Relaxed structures: P31c Si3N4(10-10) on Pa-3 SrN2O6(110)

2 cells of Si3N4(10-10) on 1 of SrN2O6(110), with [1-210] along [001]; the film is strained by −0.8% and −3.2% in the plane and +1.3% along its normal. The learned potential PET-MAD placed the film on the substrate, for up to three pairs of terminations. DFT then relaxed up to 6 Å on each side of the interface, with the rest of the substrate held and the rest of the film rigid, and the same atoms of each slab alone.

The interface (124 N, 84 O, 72 Si and 14 Sr atoms), relaxed in r2SCAN+rVV10:
294
Lattice="7.684 0 0 0 10.8668 0 0 0 53.76" pbc="T T F"
O 0.9 1.478 6.812
O 1.014 3.648 6.797
N 0.66 2.595 7.308
O 2.029 6.679 7.646
O 5.483 4.464 7.672
O 7.678 2.624 8.407
O 7.231 8.346 8.403
O 4.092 3.133 8.688
N 5.054 3.917 8.697
Sr 0.042 5.324 8.712
N 2.544 7.091 8.695
O 3.641 7.663 8.717
Sr 0 0.117 8.826
N 6.407 8.258 9.347
O 5.633 4.154 9.812
O 1.929 6.908 9.803
O 5.847 9.307 9.784
O 6.136 7.158 9.86
O 2.085 9.839 9.878
O 2.186 1.137 9.953
N 2.64 0.019 10.296
O 5.924 1.325 10.309
O 1.716 4.021 10.346
O 3.62 10.813 11.048
Sr 3.85 2.792 11.329
Sr 3.814 8.134 11.315
N 6.424 1.024 11.414
N 1.194 4.406 11.421
O 0.171 5.118 11.395
O 7.465 0.32 11.451
O 4.017 5.526 11.657
N 5.035 5.48 12.384
O 5.897 1.418 12.466
O 1.699 4.075 12.512
O 5.612 6.539 12.716
O 1.758 7.095 12.741
O 1.64 9.26 12.716
O 5.477 4.377 12.775
O 5.518 9.514 13.003
O 2.098 1.304 13.051
N 1.195 8.15 13.091
O 0.168 8.102 13.818
Sr 0 0 14.117
N 2.646 1.691 14.117
O 3.674 2.418 14.069
Sr 0 5.433 14.117
N 5.037 9.176 14.117
O 4.011 8.449 14.165
O 7.516 2.765 14.415
N 6.488 2.717 15.143
O 2.166 1.352 15.231
O 5.586 9.563 15.183
O 2.098 4.368 15.421
O 6.008 1.603 15.481
O 5.94 3.783 15.53
O 2.166 6.548 15.469
O 6.008 6.798 15.719
N 2.646 5.433 15.807
O 1.744 9.454 15.768
O 3.674 5.385 16.535
Sr 3.842 2.717 16.834
N 6.488 6.46 16.834
Sr 3.842 8.15 16.834
N 1.195 9.841 16.834
O 0.168 10.568 16.785
O 7.516 5.732 16.882
O 4.011 0.048 17.132
N 5.037 0 17.859
O 5.94 6.846 17.899
O 1.676 9.502 17.948
O 1.744 1.651 18.137
O 5.586 1.066 18.246
O 1.676 3.831 18.186
O 5.518 9.753 18.198
O 5.518 4.081 18.436
N 1.195 2.717 18.524
O 2.098 6.737 18.484
O 0.168 2.668 19.252
O 3.674 7.852 19.502
Sr 0 0 19.55
O 4.011 3.015 19.598
N 5.037 3.743 19.55
Sr 0 5.433 19.55
N 2.646 7.124 19.55
O 7.516 8.198 19.849
O 5.586 4.129 20.616
N 6.488 8.15 20.576
O 2.183 6.772 20.658
O 2.234 1.032 20.936
O 6.032 7.041 20.944
O 5.918 9.204 20.926
O 2.047 9.739 20.989
O 5.922 1.283 21.065
O 1.857 4.059 21.245
N 2.631 10.788 21.352
O 3.612 10.72 22.127
O 7.507 0.372 22.233
N 6.439 1 22.194
Sr 3.918 2.728 22.175
O 0.288 5.158 22.242
Sr 3.828 8.089 22.234
N 1.308 4.468 22.316
O 5.847 1.376 23.223
O 1.826 4.148 23.417
O 4.733 6.08 23.487
O 5.582 4.103 23.634
O 5.986 8.736 23.748
O 2.051 6.913 23.92
N 5.602 5.303 23.966
O 1.826 9.059 24.158
O 2.948 1.546 24.271
N 1.75 7.899 24.619
O 6.451 5.733 24.774
N 5.52 8.601 24.856
O 4.335 8.537 25.138
N 3.404 1.791 25.377
O 6.948 0.762 25.525
O 0.584 2.473 25.547
N 7.183 1.936 25.66
O 1.397 7.715 25.818
O 6.125 2.749 25.93
O 6.4 8.505 25.861
O 3.99 0.74 25.963
O 3.36 2.862 25.951
Sr 1.131 5.099 26.082
Sr 1.24 10.227 26.568
Si 5.847 8.664 27.494
Si 5.906 3.195 27.571
Si 4.219 0.586 27.722
N 5.406 10.255 27.809
N 5.502 4.818 27.878
N 2.705 5.486 27.979
N 4.931 7.477 28.211
N 2.74 0.153 28.251
N 4.919 2.046 28.293
N 7.479 3.437 28.282
Si 4.253 5.864 28.345
N 7.388 8.883 28.267
N 0.078 0.79 28.364
N 0.27 6.172 28.582
Si 6.906 4.931 28.933
Si 6.809 10.446 28.875
Si 0.156 2.122 29.348
Si 1.893 5.918 29.41
Si 0.109 7.668 29.397
Si 2.428 0.544 29.858
Si 4.912 2.151 30.042
Si 4.932 7.649 29.977
N 1.671 7.548 30.08
N 1.663 2.078 30.16
N 4.146 6.141 30.154
N 4.027 0.798 30.554
N 6.544 2.192 30.563
N 4.066 3.513 30.571
N 6.498 4.908 30.597
N 6.532 7.654 30.578
N 4.072 8.938 30.606
N 6.486 10.357 30.572
N 1.569 4.774 30.707
N 1.618 10.199 30.803
Si 2.431 3.307 31.072
Si 4.865 4.912 31.117
Si 2.437 8.693 31.09
Si 4.877 10.347 31.172
Si 0.141 4.92 31.672
Si 0.14 10.363 31.662
Si 6.82 2.208 32.251
Si 6.818 7.642 32.269
N 0.053 0.835 32.714
N 0.047 3.565 32.708
N 0.062 6.27 32.711
N 0.05 8.998 32.699
N 2.645 3.011 32.778
N 4.772 4.845 32.845
N 2.65 8.395 32.79
N 4.817 10.242 32.885
N 5.361 2.088 33.18
N 5.361 7.521 33.18
Si 4.205 3.315 33.468
Si 4.205 8.749 33.468
Si 1.319 3.313 33.836
Si 1.319 8.747 33.836
Si 5.161 0.596 34.028
Si 5.161 6.029 34.028
Si 0.364 0.599 34.395
Si 0.364 6.032 34.395
N 1.52 4.806 34.683
N 1.52 10.239 34.683
N 0.976 2.099 34.997
N 0.976 7.532 34.997
N 6.496 0.251 35.059
N 6.496 5.684 35.059
N 3.896 0.84 35.182
N 3.879 3.551 35.156
N 3.896 6.274 35.182
N 3.879 8.985 35.156
Si 2.961 4.925 35.619
Si 2.961 10.358 35.619
Si 3.982 2.214 36.204
Si 3.982 7.647 36.204
Si 6.298 0.58 36.743
Si 1.06 2.217 36.721
Si 6.298 6.013 36.743
Si 1.06 7.651 36.721
N 5.49 2.081 37.016
N 5.49 7.514 37.016
N 0.228 0.832 37.293
N 2.672 2.216 37.33
N 2.673 4.933 37.326
N 0.228 6.265 37.293
N 2.672 7.65 37.33
N 2.673 10.367 37.326
N 0.228 3.548 37.363
N 0.228 8.982 37.363
N 5.489 4.798 37.641
N 5.489 10.232 37.641
Si 6.298 3.297 37.912
Si 1.061 4.934 37.935
Si 6.298 8.731 37.912
Si 1.061 10.368 37.935
Si 3.981 4.932 38.453
Si 3.981 10.366 38.453
Si 2.96 2.21 39.037
Si 2.96 7.643 39.037
N 3.879 0.837 39.5
N 3.895 3.559 39.474
N 3.879 6.27 39.5
N 3.895 8.992 39.474
N 6.496 2.969 39.596
N 6.496 8.402 39.596
N 0.978 4.814 39.658
N 0.978 10.247 39.658
N 1.519 2.088 39.972
N 1.519 7.521 39.972
Si 0.363 3.315 40.26
Si 0.363 8.749 40.26
Si 5.161 3.313 40.628
Si 5.161 8.747 40.628
Si 1.319 0.596 40.82
Si 1.319 6.029 40.82
Si 4.206 0.599 41.187
Si 4.206 6.032 41.187
N 5.362 4.806 41.475
N 5.362 10.239 41.475
N 4.818 2.099 41.789
N 4.818 7.532 41.789
N 2.654 0.251 41.851
N 0.044 0.844 41.922
N 0.065 3.541 41.94
N 2.654 5.684 41.851
N 0.044 6.278 41.922
N 0.065 8.975 41.94
Si 6.829 4.917 42.37
Si 6.829 10.351 42.37
Si 0.153 2.187 42.975
Si 0.153 7.62 42.975
Si 4.907 2.169 43.508
Si 4.907 7.602 43.508
Si 2.444 0.541 43.576
Si 2.444 5.974 43.576
N 1.582 2.016 43.907
N 1.582 7.45 43.907
N 4.094 0.759 44.025
N 4.094 6.192 44.025
N 6.524 2.156 44.066
N 6.558 4.925 44.051
N 6.524 7.59 44.066
N 6.558 10.359 44.051
N 4.194 3.396 44.423
N 4.194 8.829 44.423
N 1.703 4.782 44.538
N 1.703 10.216 44.538
Si 4.948 4.877 44.588
Si 4.948 10.311 44.588
Si 0.154 4.921 45.218
Si 0.154 10.354 45.218
Si 1.843 3.132 45.26
Si 1.843 8.565 45.26
Si 6.928 2.233 45.746
Si 6.928 7.666 45.746
N 0.27 3.456 46.026
N 0.27 8.889 46.026
Si 4.177 3.118 46.241
Si 4.177 8.552 46.241
N 7.404 0.671 46.378
N 4.872 4.744 46.391
N 7.404 6.104 46.378
N 4.872 10.178 46.391
N 2.7 2.616 46.577
N 2.7 8.049 46.577
N 5.489 2.157 46.756
N 5.489 7.59 46.756
Si 5.813 0.529 46.928
Si 5.813 5.962 46.928

The strained slab of P31c Si3N4(10-10) alone (96 N and 72 Si atoms), relaxed in r2SCAN+rVV10:
168
Lattice="7.684 0 0 0 10.8668 0 0 0 33.6" pbc="T T F"
Si 5.793 3.282 7.202
Si 5.793 8.715 7.202
N 5.471 4.902 7.356
N 5.471 10.336 7.356
N 2.686 5.377 7.515
N 2.686 10.811 7.515
N 4.855 2.061 7.709
N 7.385 3.421 7.747
N 4.854 7.494 7.709
N 7.385 8.855 7.747
Si 4.166 0.442 7.866
Si 4.166 5.875 7.866
N 0.262 0.772 8.081
N 0.262 6.206 8.081
Si 6.915 4.986 8.367
Si 6.915 10.42 8.367
Si 1.838 0.446 8.846
Si 1.838 5.88 8.846
Si 0.146 2.236 8.896
Si 0.146 7.669 8.896
Si 4.946 2.197 9.519
Si 4.946 7.63 9.519
N 1.697 2.089 9.574
N 1.697 7.523 9.574
N 4.188 0.708 9.676
N 4.188 6.141 9.676
N 6.554 2.234 10.07
N 4.088 3.503 10.087
N 6.517 4.902 10.051
N 6.554 7.667 10.07
N 4.088 8.936 10.087
N 6.517 10.336 10.051
N 1.567 4.753 10.187
N 1.567 10.187 10.187
Si 2.438 3.287 10.528
Si 2.438 8.72 10.528
Si 4.897 4.914 10.606
Si 4.897 10.348 10.606
Si 0.15 4.929 11.14
Si 0.15 10.362 11.14
Si 6.831 2.224 11.753
Si 6.831 7.657 11.753
N 0.065 0.847 12.184
N 2.647 3.014 12.247
N 0.042 3.586 12.197
N 0.065 6.28 12.184
N 2.647 8.447 12.247
N 0.042 9.02 12.197
N 4.789 4.856 12.326
N 4.789 10.29 12.326
N 5.363 2.107 12.65
N 5.363 7.54 12.65
Si 4.207 3.334 12.938
Si 4.207 8.768 12.938
Si 1.321 3.333 13.306
Si 1.321 8.766 13.306
Si 5.163 0.615 13.498
Si 5.163 6.049 13.498
Si 0.366 0.618 13.866
Si 0.366 6.051 13.866
N 1.522 4.825 14.154
N 1.522 10.259 14.154
N 6.498 0.27 14.529
N 0.979 2.118 14.468
N 6.498 5.704 14.529
N 0.979 7.551 14.468
N 3.881 3.57 14.626
N 3.881 9.004 14.626
N 3.898 0.86 14.653
N 3.898 6.293 14.653
Si 2.964 4.944 15.089
Si 2.964 10.378 15.089
Si 3.984 2.233 15.675
Si 3.984 7.667 15.675
Si 6.3 0.599 16.214
Si 1.062 2.236 16.191
Si 6.3 6.032 16.214
Si 1.062 7.67 16.191
N 5.492 2.1 16.487
N 5.492 7.533 16.487
N 0.23 0.851 16.764
N 2.675 2.236 16.8
N 0.231 3.567 16.833
N 2.675 4.953 16.797
N 0.23 6.284 16.764
N 2.675 7.669 16.8
N 0.231 9.001 16.833
N 2.675 10.386 16.797
N 5.491 4.817 17.111
N 5.491 10.251 17.111
Si 6.3 3.317 17.382
Si 1.063 4.954 17.405
Si 6.3 8.75 17.382
Si 1.063 10.387 17.405
Si 3.983 4.952 17.923
Si 3.983 10.385 17.923
Si 2.963 2.229 18.507
Si 2.963 7.663 18.507
N 3.897 3.578 18.945
N 3.897 9.011 18.945
N 3.882 0.856 18.97
N 3.882 6.29 18.97
N 6.498 2.988 19.066
N 0.981 4.833 19.128
N 6.498 8.421 19.066
N 0.981 10.266 19.128
N 1.521 2.107 19.442
N 1.521 7.54 19.442
Si 0.365 3.334 19.73
Si 0.365 8.768 19.73
Si 5.163 3.333 20.098
Si 5.163 8.766 20.098
Si 1.321 0.615 20.29
Si 1.321 6.049 20.29
Si 4.208 0.618 20.658
Si 4.208 6.051 20.658
N 5.365 4.825 20.946
N 5.365 10.259 20.946
N 2.656 0.27 21.321
N 4.821 2.118 21.26
N 2.656 5.704 21.321
N 4.821 7.551 21.26
N 0.046 0.863 21.393
N 0.067 3.561 21.41
N 0.046 6.297 21.393
N 0.067 8.994 21.41
Si 6.831 4.936 21.841
Si 6.831 10.37 21.841
Si 0.156 2.206 22.445
Si 0.156 7.64 22.445
Si 2.446 0.56 23.047
Si 4.909 2.188 22.978
Si 2.446 5.993 23.047
Si 4.909 7.621 22.978
N 1.584 2.036 23.377
N 1.584 7.469 23.377
N 4.096 0.778 23.496
N 6.527 2.176 23.537
N 6.56 4.944 23.522
N 4.096 6.211 23.496
N 6.527 7.609 23.537
N 6.56 10.378 23.522
N 4.196 3.415 23.894
N 4.196 8.848 23.894
N 1.706 4.802 24.008
N 1.706 10.235 24.008
Si 4.95 4.896 24.059
Si 4.95 10.33 24.059
Si 1.845 3.151 24.731
Si 0.156 4.94 24.689
Si 1.845 8.584 24.731
Si 0.156 10.374 24.689
Si 6.93 2.252 25.217
Si 6.93 7.686 25.217
N 0.273 3.475 25.497
N 0.273 8.908 25.497
Si 4.179 3.137 25.712
Si 4.179 8.571 25.712
N 7.406 0.69 25.848
N 7.406 6.123 25.848
N 4.874 4.763 25.862
N 4.874 10.197 25.862
N 2.702 2.635 26.047
N 2.702 8.069 26.047
N 5.491 2.176 26.227
N 5.491 7.609 26.227
Si 5.815 0.548 26.399
Si 5.815 5.981 26.399

The strained slab of P31c Si3N4(10-10) alone (96 N and 72 Si atoms), relaxed in r2SCAN+rVV10:
168
Lattice="7.684 0 0 0 10.8668 0 0 0 34.56" pbc="T T F"
N 5.032 0.442 6.952
N 5.032 5.875 6.952
N 0.128 5.186 7.093
N 0.128 10.619 7.093
N 2.784 3.916 7.537
N 2.783 9.35 7.537
Si 6.54 0.583 7.639
Si 6.541 6.016 7.639
Si 4.134 4.867 7.836
Si 4.133 10.301 7.836
Si 1.372 4.932 8.139
Si 1.372 10.366 8.139
Si 2.413 2.607 8.799
Si 2.413 8.041 8.799
N 1.629 1.052 9.038
N 1.629 6.485 9.038
N 6.551 1.408 9.19
N 6.551 6.841 9.19
N 1.22 3.706 9.364
N 1.22 9.14 9.364
N 4.384 5.145 9.502
N 4.383 10.578 9.502
N 3.876 2.501 9.734
N 3.876 7.934 9.733
Si 5.011 1.239 9.998
Si 5.011 6.672 9.998
Si 0.28 1.262 10.242
Si 0.28 6.696 10.242
Si 4.051 3.95 10.661
Si 4.051 9.384 10.661
Si 1.096 3.961 11.016
Si 1.096 9.394 11.016
N 0.027 5.259 11.239
N 0.027 10.692 11.239
N 0.503 2.429 11.538
N 0.503 7.862 11.538
N 2.684 4.27 11.632
N 2.684 9.703 11.632
N 5.343 1.037 11.685
N 5.343 6.471 11.684
N 5.33 3.74 11.776
N 5.33 9.173 11.776
Si 6.271 5.109 12.166
Si 6.271 10.542 12.166
Si 5.239 2.343 12.766
Si 5.239 7.777 12.766
Si 0.469 2.312 13.276
Si 2.915 3.95 13.299
Si 0.469 7.746 13.276
Si 2.915 9.383 13.299
N 3.723 2.448 13.572
N 3.723 7.882 13.572
N 1.301 3.698 13.849
N 1.301 9.131 13.849
N 1.301 0.981 13.919
N 6.541 2.313 13.886
N 6.54 5.029 13.882
N 1.301 6.415 13.919
N 6.541 7.746 13.886
N 6.54 10.463 13.882
N 3.724 5.165 14.197
N 3.724 10.598 14.197
Si 2.915 1.232 14.468
Si 0.468 5.028 14.491
Si 2.915 6.665 14.468
Si 0.468 10.462 14.491
Si 5.232 5.03 15.009
Si 5.232 10.464 15.009
Si 6.252 2.319 15.593
Si 6.252 7.753 15.593
N 5.318 0.97 16.03
N 5.318 6.404 16.03
N 5.333 3.692 16.056
N 5.333 9.126 16.056
N 2.717 1.56 16.152
N 0.551 5.149 16.214
N 2.717 6.994 16.152
N 0.551 10.582 16.214
N 0.01 2.442 16.528
N 0.01 7.875 16.528
Si 1.166 1.214 16.816
Si 1.166 6.648 16.816
Si 4.052 1.216 17.184
Si 4.052 6.649 17.184
Si 0.21 3.933 17.376
Si 0.21 9.367 17.376
Si 5.007 3.931 17.743
Si 5.007 9.364 17.743
N 3.851 5.157 18.031
N 3.851 10.59 18.031
N 4.394 2.431 18.345
N 4.394 7.864 18.345
N 6.559 4.278 18.407
N 6.559 9.712 18.407
N 1.492 0.978 18.503
N 1.475 3.689 18.53
N 1.492 6.412 18.503
N 1.475 9.122 18.53
Si 2.41 5.038 18.967
Si 2.41 10.471 18.967
Si 1.389 2.315 19.552
Si 1.389 7.749 19.552
Si 4.311 2.312 20.069
Si 6.757 3.95 20.091
Si 4.311 7.746 20.069
Si 6.757 9.383 20.091
N 7.565 2.448 20.364
N 7.565 7.882 20.364
N 5.143 3.698 20.641
N 5.143 9.131 20.641
N 5.143 0.981 20.711
N 2.699 2.313 20.678
N 2.698 5.029 20.674
N 5.143 6.415 20.711
N 2.699 7.746 20.678
N 2.698 10.463 20.674
N 7.566 5.165 20.989
N 7.566 10.598 20.989
Si 6.757 1.232 21.26
Si 4.31 5.028 21.282
Si 6.757 6.665 21.26
Si 4.31 10.462 21.282
Si 1.39 5.03 21.8
Si 1.39 10.464 21.8
Si 2.431 2.371 22.391
Si 2.431 7.804 22.391
N 1.49 1.002 22.778
N 1.49 6.436 22.778
N 6.529 1.555 22.924
N 1.495 3.726 22.873
N 6.529 6.989 22.924
N 1.495 9.159 22.873
N 4.349 5.137 23.018
N 4.349 10.57 23.018
N 3.869 2.529 23.314
N 3.869 7.963 23.314
Si 4.941 1.234 23.541
Si 4.941 6.667 23.541
Si 0.213 1.216 23.89
Si 0.213 6.649 23.89
Si 4.124 3.965 24.312
Si 4.124 9.398 24.312
Si 1.166 3.938 24.561
Si 1.166 9.372 24.561
N 0.026 5.199 24.808
N 0.026 10.633 24.808
N 0.548 2.405 25.051
N 0.548 7.838 25.051
N 5.07 0.983 25.191
N 5.07 6.416 25.191
N 2.707 4.118 25.357
N 2.707 9.552 25.357
N 5.474 3.751 25.51
N 5.474 9.185 25.51
Si 6.254 5.308 25.748
Si 6.254 10.742 25.748
Si 5.213 2.204 26.42
Si 5.213 7.638 26.42
Si 0.291 2.14 26.717
Si 0.291 7.573 26.717
Si 2.69 3.305 26.919
Si 2.69 8.739 26.919
N 6.628 1.184 27.025
N 6.628 6.617 27.025
N 3.956 2.451 27.448
N 3.956 7.884 27.448
N 1.174 3.163 27.601
N 1.174 8.596 27.601
